Relaxed structures from a DFT study of Ta on Ru's site at the basal ⟨a⟩ edge dislocation in Ru (P63/mmc)

They can include metastable forms and reference structures, such as a clean host or a free molecule. Learned potentials proposed many of the starting structures, and made any amorphous part.

The defect in the dipole's cell (Ru743Ta), relaxed in PBEsol with the first 498 atoms held:
744
Lattice="41.8698 0 0 0.0729 25.5336 2.3305 0 0 9.3219" pbc="T T T"
Ru 9.901 5.577 0.554
Ru 4.471 1.298 0.74
Ru 15.733 1.311 0.733
Ru 7.262 1.406 0.698
Ru 10.095 1.443 0.69
Ru 12.938 1.419 0.696
Ru 4.173 5.471 0.749
Ru 16.022 5.474 0.738
Ru 7.103 5.578 0.681
Ru 13.245 5.621 0.669
Ru 24.102 0.865 0.804
Ru 21.319 1.009 0.784
Ru 1.676 1.15 0.764
Ru 18.534 1.159 0.763
Ru 29.698 4.915 0.788
Ru 26.981 4.971 0.786
Ru 24.264 5.072 0.781
Ru 37.849 5.077 0.781
Ru 21.541 5.201 0.775
Ru 40.57 5.202 0.775
Ru 1.43 5.335 0.768
Ru 18.815 5.339 0.767
Ru 8.628 3.496 1.405
Ru 11.547 3.532 1.365
Ru 0.19 3.17 1.537
Ru 20.036 3.173 1.536
Ru 2.963 3.311 1.514
Ru 17.249 3.324 1.504
Ru 5.788 3.47 1.456
Ru 14.428 3.473 1.461
Ru 31.063 7.032 1.546
Ru 25.691 7.139 1.548
Ru 28.376 7.061 1.546
Ru 33.751 7.065 1.547
Ru 36.436 7.144 1.549
Ru 25.809 11.398 1.529
Ru 23.187 11.537 1.545
Ru 23.345 15.846 1.531
Ru 25.554 2.906 1.566
Ru 22.799 3.031 1.552
Ru 23.013 7.254 1.551
Ru 39.115 7.257 1.551
Ru 20.35 7.39 1.56
Ru 41.782 7.389 1.557
Ru 2.553 7.53 1.575
Ru 17.712 7.539 1.58
Ru 5.15 7.698 1.622
Ru 15.136 7.723 1.636
Ru 20.576 11.691 1.563
Ru 41.578 11.687 1.561
Ru 2.316 11.837 1.58
Ru 17.971 11.848 1.583
Ru 4.92 11.984 1.602
Ru 15.368 11.998 1.605
Ru 7.533 12.089 1.621
Ru 10.146 12.115 1.636
Ru 12.755 12.094 1.623
Ru 20.738 16.004 1.55
Ru 2.19 16.139 1.56
Ru 18.112 16.15 1.561
Ru 4.835 16.262 1.568
Ru 7.493 16.35 1.574
Ru 15.468 16.273 1.569
Ru 10.153 16.38 1.577
Ru 12.812 16.356 1.575
Ru 7.663 7.888 1.708
Ru 12.62 7.874 1.74
Ru 10.159 7.818 1.769
Ru 11.422 5.6 2.842
Ru 8.68 5.588 2.918
Ru 8.665 1.425 3.028
Ru 11.523 1.447 3.008
Ru 14.332 1.374 3.049
Ru 5.598 5.536 3.048
Ru 22.711 0.936 3.125
Ru 19.927 1.083 3.104
Ru 3.072 1.224 3.084
Ru 17.135 1.235 3.081
Ru 5.876 1.366 3.051
Ru 28.34 4.937 3.118
Ru 31.057 4.91 3.119
Ru 25.622 5.018 3.114
Ru 36.492 5.023 3.114
Ru 22.904 5.135 3.109
Ru 39.209 5.138 3.109
Ru 0.062 5.268 3.103
Ru 20.179 5.269 3.102
Ru 2.804 5.402 3.094
Ru 17.424 5.408 3.087
Ru 14.637 5.551 3.055
Ru 28.409 9.181 3.082
Ru 31.069 9.156 3.08
Ru 33.728 9.185 3.083
Ru 25.753 9.265 3.088
Ru 36.386 9.271 3.089
Ru 23.11 9.389 3.096
Ru 39.031 9.393 3.096
Ru 20.483 9.535 3.108
Ru 41.662 9.532 3.106
Ru 2.405 9.682 3.123
Ru 17.877 9.694 3.126
Ru 23.251 13.691 3.074
Ru 20.646 13.848 3.094
Ru 2.259 13.991 3.11
Ru 18.035 14.002 3.112
Ru 4.883 14.128 3.126
Ru 15.413 14.139 3.127
Ru 7.516 14.218 3.138
Ru 12.781 14.225 3.141
Ru 10.149 14.255 3.145
Ru 20.871 18.149 3.099
Ru 18.208 18.285 3.106
Ru 4.784 18.389 3.108
Ru 15.529 18.399 3.109
Ru 7.47 18.469 3.11
Ru 10.157 18.503 3.111
Ru 12.845 18.476 3.11
Ru 21.185 22.365 3.122
Ru 18.419 22.509 3.104
Ru 4.67 22.621 3.091
Ru 15.664 22.633 3.09
Ru 7.418 22.709 3.08
Ru 10.166 22.745 3.076
Ru 12.916 22.717 3.08
Ru 4.992 9.849 3.151
Ru 15.295 9.866 3.158
Ru 7.577 9.971 3.202
Ru 10.145 9.992 3.228
Ru 12.716 9.982 3.209
Ru 10.095 3.496 3.707
Ru 12.965 3.523 3.729
Ru 4.374 3.387 3.818
Ru 15.847 3.402 3.819
Ru 7.219 3.535 3.766
Ru 6.004 24.78 3.836
Ru 14.339 24.794 3.835
Ru 8.776 24.852 3.818
Ru 11.563 24.857 3.816
Ru 26.929 2.857 3.902
Ru 24.178 2.965 3.89
Ru 21.42 3.101 3.875
Ru 40.679 3.101 3.876
Ru 1.574 3.241 3.858
Ru 18.645 3.248 3.851
Ru 29.719 7.038 3.877
Ru 32.407 7.041 3.877
Ru 27.032 7.095 3.877
Ru 35.094 7.098 3.878
Ru 24.351 7.192 3.88
Ru 37.776 7.198 3.88
Ru 21.679 7.32 3.885
Ru 40.451 7.322 3.884
Ru 1.236 7.458 3.894
Ru 19.028 7.463 3.896
Ru 3.858 7.61 3.922
Ru 16.419 7.627 3.931
Ru 27.124 11.348 3.852
Ru 24.496 11.463 3.868
Ru 21.881 11.614 3.884
Ru 1.012 11.762 3.901
Ru 19.273 11.769 3.903
Ru 3.618 11.914 3.922
Ru 16.671 11.926 3.925
Ru 6.225 12.043 3.942
Ru 14.065 12.057 3.946
Ru 22.046 15.927 3.871
Ru 19.427 16.079 3.886
Ru 3.511 16.205 3.895
Ru 16.792 16.215 3.895
Ru 6.163 16.311 3.901
Ru 14.141 16.321 3.902
Ru 8.823 16.374 3.906
Ru 11.482 16.376 3.906
Ru 22.414 20.2 3.89
Ru 19.677 20.339 3.882
Ru 3.369 20.455 3.876
Ru 16.955 20.466 3.876
Ru 6.086 20.557 3.871
Ru 8.803 20.618 3.868
Ru 11.521 20.618 3.868
Ru 14.239 20.567 3.871
Ru 22.684 24.381 3.895
Ru 19.899 24.53 3.872
Ru 3.228 24.663 3.855
Ru 17.116 24.674 3.852
Ru 6.408 7.809 3.983
Ru 13.884 7.835 4.021
Ru 8.841 12.116 3.961
Ru 11.449 12.112 3.962
Ru 8.9 7.882 4.086
Ru 11.399 7.853 4.086
Ru 10.269 5.571 5.209
Ru 13.051 5.58 5.301
Ru 21.319 1.009 5.445
Ru 1.677 1.151 5.426
Ru 18.533 1.158 5.423
Ru 4.471 1.296 5.399
Ru 15.732 1.314 5.398
Ru 7.263 1.408 5.362
Ru 10.099 1.441 5.35
Ru 12.938 1.415 5.354
Ru 29.699 4.918 5.45
Ru 26.981 4.971 5.446
Ru 24.264 5.072 5.442
Ru 37.85 5.078 5.442
Ru 21.542 5.2 5.436
Ru 40.57 5.203 5.437
Ru 1.424 5.335 5.429
Ru 18.805 5.34 5.428
Ru 4.2 5.466 5.408
Ru 16.055 5.485 5.403
Ru 6.974 5.611 5.356
Ru 27.08 9.217 5.416
Ru 29.738 9.161 5.411
Ru 32.398 9.161 5.412
Ru 35.058 9.222 5.416
Ru 24.429 9.324 5.422
Ru 37.711 9.328 5.423
Ru 21.794 9.461 5.431
Ru 40.349 9.462 5.431
Ru 1.101 9.605 5.444
Ru 19.177 9.613 5.447
Ru 24.552 13.614 5.393
Ru 21.949 13.77 5.415
Ru 0.951 13.918 5.433
Ru 19.341 13.926 5.434
Ru 3.57 14.062 5.449
Ru 22.193 18.076 5.422
Ru 19.542 18.219 5.433
Ru 3.444 18.335 5.437
Ru 16.87 18.346 5.438
Ru 6.126 18.435 5.439
Ru 14.188 18.442 5.44
Ru 8.813 18.493 5.441
Ru 11.502 18.498 5.441
Ru 19.799 22.439 5.442
Ru 3.295 22.563 5.428
Ru 17.041 22.574 5.428
Ru 6.044 22.671 5.416
Ru 8.793 22.734 5.408
Ru 11.54 22.739 5.406
Ru 14.29 22.681 5.415
Ru 24.102 0.865 5.465
Ru 3.703 9.761 5.466
Ru 16.585 9.782 5.469
Ru 6.28 9.925 5.505
Ru 14.003 9.938 5.516
Ru 16.725 14.076 5.45
Ru 6.198 14.183 5.463
Ru 8.833 14.246 5.474
Ru 14.098 14.19 5.466
Ru 11.465 14.251 5.474
Ru 22.573 22.291 5.466
Ru 8.864 9.995 5.552
Ru 11.425 9.997 5.553
Ru 8.654 3.524 6.037
Ru 5.778 3.46 6.131
Ru 11.563 3.492 6.06
Ru 14.411 3.491 6.104
Ru 10.173 24.868 6.145
Ru 25.555 2.905 6.227
Ru 22.8 3.03 6.213
Ru 0.189 3.17 6.199
Ru 20.034 3.174 6.195
Ru 2.968 3.313 6.171
Ru 17.253 3.323 6.17
Ru 31.063 7.032 6.207
Ru 25.691 7.139 6.209
Ru 28.375 7.061 6.207
Ru 33.75 7.065 6.208
Ru 36.436 7.144 6.209
Ru 23.013 7.254 6.212
Ru 39.115 7.258 6.212
Ru 20.35 7.39 6.219
Ru 41.782 7.389 6.219
Ru 2.556 7.528 6.234
Ru 17.717 7.541 6.242
Ru 25.809 11.4 6.19
Ru 23.187 11.538 6.206
Ru 20.576 11.691 6.224
Ru 41.578 11.687 6.222
Ru 2.316 11.837 6.241
Ru 17.971 11.849 6.244
Ru 23.345 15.846 6.192
Ru 20.739 16.005 6.21
Ru 2.19 16.139 6.221
Ru 18.112 16.15 6.222
Ru 4.835 16.262 6.229
Ru 7.493 16.349 6.235
Ru 15.468 16.273 6.23
Ru 10.152 16.38 6.238
Ru 12.812 16.356 6.235
Ru 21.04 20.27 6.215
Ru 18.316 20.404 6.209
Ru 4.727 20.509 6.204
Ru 15.597 20.52 6.204
Ru 7.445 20.594 6.2
Ru 10.162 20.626 6.198
Ru 12.879 20.6 6.2
Ru 24.083 24.305 6.236
Ru 21.291 24.456 6.213
Ru 1.84 24.595 6.194
Ru 18.507 24.604 6.193
Ru 4.617 24.726 6.174
Ru 15.727 24.736 6.174
Ru 7.388 24.823 6.159
Ru 12.949 24.831 6.153
Ru 5.148 7.696 6.282
Ru 15.139 7.734 6.302
Ru 4.92 11.984 6.263
Ru 15.369 11.998 6.266
Ru 7.533 12.088 6.28
Ru 10.145 12.115 6.297
Ru 12.755 12.094 6.286
Ru 10.139 7.82 6.431
Ru 7.669 7.877 6.381
Ru 12.633 7.89 6.387
Ru 8.727 5.606 7.514
Ru 11.46 5.591 7.553
Ru 3.073 1.223 7.745
Ru 17.135 1.237 7.741
Ru 5.872 1.363 7.715
Ru 8.673 1.441 7.674
Ru 11.529 1.432 7.689
Ru 14.325 1.382 7.705
Ru 5.578 5.539 7.727
Ru 14.614 5.551 7.693
Ru 28.409 9.181 7.743
Ru 31.068 9.156 7.74
Ru 33.728 9.184 7.744
Ru 25.753 9.266 7.749
Ru 23.251 13.691 7.735
Ru 7.418 22.709 7.742
Ru 10.167 22.744 7.737
Ru 12.915 22.716 7.74
Ru 22.712 0.935 7.785
Ru 19.926 1.083 7.765
Ru 28.34 4.937 7.779
Ru 31.057 4.91 7.78
Ru 25.622 5.018 7.775
Ru 36.492 5.023 7.775
Ru 22.904 5.135 7.77
Ru 39.209 5.138 7.77
Ru 0.06 5.268 7.764
Ru 20.178 5.269 7.763
Ru 2.807 5.401 7.752
Ru 17.427 5.41 7.752
Ru 36.386 9.271 7.75
Ru 23.109 9.389 7.757
Ru 39.031 9.393 7.757
Ru 20.483 9.535 7.768
Ru 41.662 9.532 7.768
Ru 2.405 9.682 7.783
Ru 17.878 9.694 7.788
Ru 4.992 9.846 7.812
Ru 15.296 9.871 7.82
Ru 20.646 13.849 7.755
Ru 2.259 13.991 7.771
Ru 18.035 14.002 7.772
Ru 4.883 14.127 7.786
Ru 15.413 14.14 7.789
Ru 7.516 14.219 7.8
Ru 12.781 14.225 7.801
Ru 10.149 14.255 7.806
Ru 20.871 18.149 7.758
Ru 18.207 18.285 7.767
Ru 4.785 18.389 7.769
Ru 15.53 18.399 7.77
Ru 7.469 18.47 7.771
Ru 10.158 18.503 7.772
Ru 12.845 18.476 7.771
Ru 21.182 22.366 7.782
Ru 18.419 22.508 7.765
Ru 4.671 22.622 7.751
Ru 15.664 22.633 7.752
Ru 7.572 9.978 7.861
Ru 10.147 9.992 7.889
Ru 12.711 9.979 7.872
Ru 7.233 3.523 8.403
Ru 10.09 3.501 8.373
Ru 12.978 3.547 8.415
Ru 21.419 3.101 8.536
Ru 40.678 3.101 8.538
Ru 1.576 3.241 8.517
Ru 18.647 3.249 8.515
Ru 4.365 3.387 8.488
Ru 15.836 3.402 8.469
Ru 29.719 7.039 8.538
Ru 32.407 7.04 8.538
Ru 27.032 7.094 8.539
Ru 35.094 7.1 8.539
Ru 24.351 7.193 8.541
Ru 37.776 7.197 8.541
Ru 21.679 7.32 8.545
Ru 40.451 7.322 8.545
Ru 27.124 11.346 8.514
Ru 24.496 11.464 8.529
Ru 21.881 11.613 8.545
Ru 22.045 15.927 8.533
Ru 19.428 16.078 8.547
Ru 19.678 20.338 8.543
Ru 3.37 20.455 8.537
Ru 16.956 20.466 8.537
Ru 6.086 20.557 8.532
Ru 8.803 20.615 8.529
Ru 11.521 20.622 8.529
Ru 14.238 20.566 8.532
Ru 19.899 24.531 8.533
Ru 3.229 24.663 8.515
Ru 17.116 24.675 8.513
Ru 6.003 24.781 8.498
Ru 8.778 24.85 8.479
Ru 14.338 24.793 8.495
Ru 11.565 24.858 8.479
Ru 26.929 2.857 8.563
Ru 24.178 2.964 8.551
Ru 1.237 7.458 8.554
Ru 19.03 7.463 8.559
Ru 3.858 7.607 8.583
Ru 16.42 7.631 8.595
Ru 1.012 11.762 8.562
Ru 19.273 11.769 8.564
Ru 3.618 11.912 8.583
Ru 16.671 11.928 8.587
Ru 6.224 12.047 8.604
Ru 8.841 12.112 8.62
Ru 11.449 12.118 8.625
Ru 14.064 12.053 8.607
Ru 3.511 16.204 8.556
Ru 16.792 16.216 8.557
Ru 6.163 16.312 8.562
Ru 14.141 16.32 8.564
Ru 8.823 16.373 8.567
Ru 11.483 16.377 8.567
Ru 22.405 20.2 8.551
Ru 22.684 24.38 8.554
Ru 6.411 7.811 8.66
Ru 13.888 7.837 8.66
Ru 8.905 7.877 8.739
Ru 11.405 7.865 8.753
Ru 27.08 9.218 10.076
Ru 29.738 9.159 10.072
Ru 32.398 9.162 10.073
Ru 35.058 9.221 10.077
Ru 24.429 9.323 10.083
Ru 37.71 9.328 10.084
Ru 21.794 9.461 10.093
Ru 40.349 9.461 10.092
Ru 1.102 9.605 10.105
Ru 19.177 9.613 10.107
Ru 3.701 9.763 10.126
Ru 16.581 9.779 10.133
Ru 24.551 13.611 10.053
Ru 21.949 13.771 10.076
Ru 0.951 13.918 10.094
Ru 19.341 13.926 10.095
Ru 3.57 14.063 10.11
Ru 16.725 14.075 10.112
Ru 6.198 14.181 10.124
Ru 8.833 14.248 10.134
Ru 11.465 14.249 10.136
Ru 14.098 14.192 10.126
Ru 22.192 18.076 10.081
Ru 19.542 18.219 10.095
Ru 3.444 18.335 10.098
Ru 16.87 18.346 10.099
Ru 6.126 18.434 10.101
Ru 14.188 18.444 10.101
Ru 8.813 18.495 10.102
Ru 11.502 18.497 10.102
Ru 22.571 22.291 10.124
Ru 19.8 22.439 10.104
Ru 3.295 22.563 10.089
Ru 17.041 22.575 10.089
Ru 6.044 22.671 10.077
Ru 8.793 22.735 10.068
Ru 11.541 22.739 10.069
Ru 14.289 22.68 10.076
Ru 6.283 9.923 10.167
Ru 14.004 9.938 10.177
Ru 8.863 10.001 10.21
Ru 11.424 9.991 10.218
Ru 4.617 24.724 10.837
Ru 15.725 24.739 10.833
Ru 7.392 24.823 10.816
Ru 12.953 24.833 10.817
Ru 10.167 24.869 10.807
Ru 21.041 20.27 10.877
Ru 18.316 20.404 10.87
Ru 4.728 20.509 10.865
Ru 15.597 20.52 10.865
Ru 7.445 20.593 10.861
Ru 10.162 20.626 10.859
Ru 12.88 20.6 10.861
Ru 24.082 24.303 10.898
Ru 21.292 24.456 10.874
Ru 1.84 24.595 10.855
Ru 18.506 24.604 10.854
Ru 29.645 0.688 0.84
Ru 32.435 0.681 0.84
Ru 35.209 0.746 0.822
Ru 26.873 0.752 0.822
Ru 37.989 0.869 0.802
Ru 40.766 1.008 0.784
Ru 32.417 4.918 0.789
Ru 35.132 4.976 0.786
Ru 31.083 15.541 1.426
Ru 33.654 15.542 1.44
Ru 28.511 15.553 1.45
Ru 28.44 11.312 1.516
Ru 31.072 11.281 1.511
Ru 33.706 11.313 1.516
Ru 36.339 11.4 1.53
Ru 38.964 11.537 1.545
Ru 25.929 15.674 1.499
Ru 36.239 15.667 1.501
Ru 38.823 15.844 1.533
Ru 28.3 2.824 1.577
Ru 31.05 2.794 1.581
Ru 33.799 2.817 1.578
Ru 36.546 2.909 1.567
Ru 39.299 3.032 1.553
Ru 41.432 15.999 1.55
Ru 33.576 17.629 2.899
Ru 28.607 17.654 2.922
Ru 31.097 17.717 2.887
Ru 28.468 13.443 3.034
Ru 31.078 13.418 3.02
Ru 33.691 13.443 3.033
Ru 26.095 17.817 3.025
Ru 36.094 17.813 3.03
Ru 25.488 0.805 3.144
Ru 36.599 0.803 3.143
Ru 39.376 0.936 3.125
Ru 0.286 1.078 3.105
Ru 33.774 4.942 3.117
Ru 25.854 13.542 3.052
Ru 36.306 13.54 3.053
Ru 38.91 13.689 3.074
Ru 41.516 13.843 3.094
Ru 23.511 17.999 3.078
Ru 38.674 17.999 3.078
Ru 41.314 18.143 3.099
Ru 2.106 18.275 3.106
Ru 38.248 22.221 3.145
Ru 41.028 22.361 3.121
Ru 1.917 22.498 3.105
Ru 28.26 0.712 3.163
Ru 31.045 0.672 3.174
Ru 33.82 0.706 3.163
Ru 26.779 22.063 3.198
Ru 35.426 22.065 3.201
Ru 23.964 22.215 3.151
Ru 29.634 22.037 3.275
Ru 32.508 22.046 3.263
Ru 29.757 11.287 3.842
Ru 32.389 11.287 3.843
Ru 29.803 15.541 3.761
Ru 32.363 15.534 3.766
Ru 27.222 15.604 3.805
Ru 34.95 15.601 3.803
Ru 24.643 15.762 3.848
Ru 37.53 15.757 3.85
Ru 29.677 2.801 3.91
Ru 32.424 2.801 3.911
Ru 35.173 2.861 3.902
Ru 37.922 2.968 3.891
Ru 35.024 11.351 3.852
Ru 37.654 11.465 3.868
Ru 40.272 11.611 3.884
Ru 40.125 15.923 3.873
Ru 0.875 16.07 3.886
Ru 25.184 20.06 3.916
Ru 37.053 20.054 3.915
Ru 39.791 20.195 3.887
Ru 0.648 20.33 3.882
Ru 25.478 24.231 3.922
Ru 36.745 24.24 3.925
Ru 39.539 24.381 3.894
Ru 0.449 24.523 3.873
Ru 28.035 19.943 3.989
Ta 34.003 19.939 4.045
Ru 28.262 24.131 3.961
Ru 31.094 24.112 3.975
Ru 33.936 24.109 3.965
Ru 31.014 19.968 4.11
Ru 29.843 17.66 5.224
Ru 32.355 17.682 5.223
Ru 27.352 17.712 5.316
Ru 34.847 17.675 5.335
Ru 40.766 1.007 5.445
Ru 32.416 4.921 5.449
Ru 35.133 4.976 5.447
Ru 29.774 13.419 5.354
Ru 32.382 13.422 5.353
Ru 27.158 13.485 5.372
Ru 35 13.481 5.373
Ru 37.609 13.612 5.393
Ru 40.213 13.767 5.415
Ru 24.808 17.912 5.387
Ru 37.374 17.92 5.393
Ru 39.99 18.072 5.425
Ru 0.771 18.21 5.433
Ru 0.539 22.431 5.442
Ru 29.647 0.685 5.5
Ru 32.436 0.685 5.503
Ru 35.211 0.749 5.484
Ru 26.874 0.75 5.483
Ru 37.987 0.867 5.465
Ru 25.37 22.139 5.504
Ru 36.842 22.137 5.494
Ru 39.639 22.289 5.464
Ru 28.221 22.011 5.57
Ru 31.1 22.042 5.613
Ru 33.965 22.019 5.597
Ru 31.082 15.541 6.087
Ru 33.65 15.547 6.113
Ru 28.514 15.557 6.11
Ru 28.301 2.825 6.237
Ru 31.05 2.793 6.242
Ru 33.799 2.825 6.238
Ru 36.546 2.908 6.227
Ru 39.299 3.032 6.214
Ru 28.44 11.314 6.177
Ru 31.073 11.279 6.171
Ru 33.705 11.315 6.177
Ru 36.34 11.399 6.19
Ru 38.964 11.539 6.206
Ru 25.931 15.674 6.16
Ru 36.244 15.659 6.165
Ru 38.825 15.845 6.194
Ru 41.432 15.998 6.21
Ru 23.79 20.128 6.229
Ru 38.409 20.129 6.229
Ru 41.16 20.263 6.216
Ru 2.01 20.394 6.209
Ru 38.14 24.304 6.236
Ru 40.93 24.452 6.214
Ru 26.58 19.99 6.274
Ru 35.668 19.975 6.268
Ru 29.678 24.107 6.295
Ru 32.522 24.104 6.308
Ru 26.877 24.167 6.273
Ru 35.351 24.178 6.265
Ru 29.705 19.946 6.441
Ru 32.392 19.923 6.498
Ru 31.103 17.74 7.525
Ru 28.605 17.645 7.594
Ru 33.566 17.653 7.594
Ru 28.467 13.441 7.694
Ru 31.078 13.419 7.679
Ru 33.689 13.44 7.696
Ru 25.854 13.542 7.713
Ru 36.306 13.538 7.714
Ru 38.91 13.69 7.736
Ru 26.095 17.817 7.683
Ru 36.089 17.813 7.683
Ru 23.508 17.999 7.739
Ru 38.674 17.999 7.743
Ru 28.262 0.713 7.824
Ru 31.041 0.673 7.833
Ru 33.826 0.708 7.822
Ru 25.487 0.805 7.805
Ru 36.597 0.805 7.805
Ru 39.376 0.936 7.785
Ru 0.285 1.078 7.767
Ru 33.775 4.941 7.779
Ru 41.516 13.843 7.755
Ru 41.313 18.142 7.76
Ru 2.107 18.274 7.767
Ru 23.961 22.216 7.809
Ru 38.245 22.215 7.812
Ru 41.028 22.361 7.781
Ru 1.918 22.499 7.766
Ru 29.62 22.047 7.924
Ru 32.537 22.017 7.948
Ru 26.785 22.057 7.865
Ru 35.427 22.063 7.853
Ru 29.801 15.533 8.426
Ru 32.36 15.539 8.418
Ru 29.757 11.285 8.504
Ru 32.388 11.288 8.503
Ru 35.023 11.347 8.514
Ru 37.653 11.466 8.529
Ru 40.272 11.611 8.545
Ru 27.221 15.602 8.466
Ru 34.947 15.594 8.463
Ru 24.641 15.761 8.51
Ru 37.528 15.761 8.51
Ru 40.125 15.924 8.534
Ru 0.875 16.07 8.547
Ru 0.649 20.33 8.543
Ru 0.449 24.524 8.535
Ru 29.676 2.801 8.571
Ru 32.425 2.8 8.571
Ru 35.172 2.86 8.564
Ru 37.922 2.968 8.551
Ru 34.201 19.925 8.637
Ru 25.166 20.057 8.576
Ru 37.013 20.061 8.579
Ru 39.798 20.196 8.55
Ru 28.263 24.132 8.623
Ru 31.099 24.099 8.631
Ru 33.944 24.121 8.622
Ru 25.478 24.229 8.583
Ru 36.74 24.231 8.584
Ru 39.538 24.378 8.555
Ru 28.092 19.955 8.66
Ru 30.888 19.966 8.779
Ru 29.841 17.666 9.892
Ru 32.345 17.655 9.898
Ru 29.773 13.421 10.015
Ru 32.38 13.417 10.013
Ru 27.157 13.482 10.033
Ru 35.001 13.482 10.033
Ru 27.35 17.707 9.968
Ru 34.834 17.7 9.968
Ru 24.808 17.914 10.049
Ru 37.609 13.612 10.054
Ru 40.212 13.768 10.076
Ru 37.376 17.911 10.056
Ru 39.988 18.073 10.084
Ru 0.772 18.21 10.094
Ru 39.638 22.288 10.124
Ru 0.538 22.431 10.103
Ru 28.228 22.019 10.241
Ru 33.974 21.983 10.236
Ru 25.368 22.138 10.162
Ru 36.833 22.144 10.167
Ru 31.091 22.048 10.271
Ru 26.578 19.989 10.927
Ru 35.618 19.973 10.916
Ru 23.79 20.129 10.89
Ru 38.403 20.129 10.884
Ru 41.158 20.264 10.877
Ru 2.009 20.394 10.87
Ru 32.543 24.114 10.949
Ru 26.877 24.169 10.933
Ru 35.325 24.165 10.925
Ru 38.142 24.306 10.896
Ru 40.928 24.452 10.875
Ru 29.676 24.107 10.963
Ru 29.707 19.947 11.108
Ru 32.438 19.933 11.065
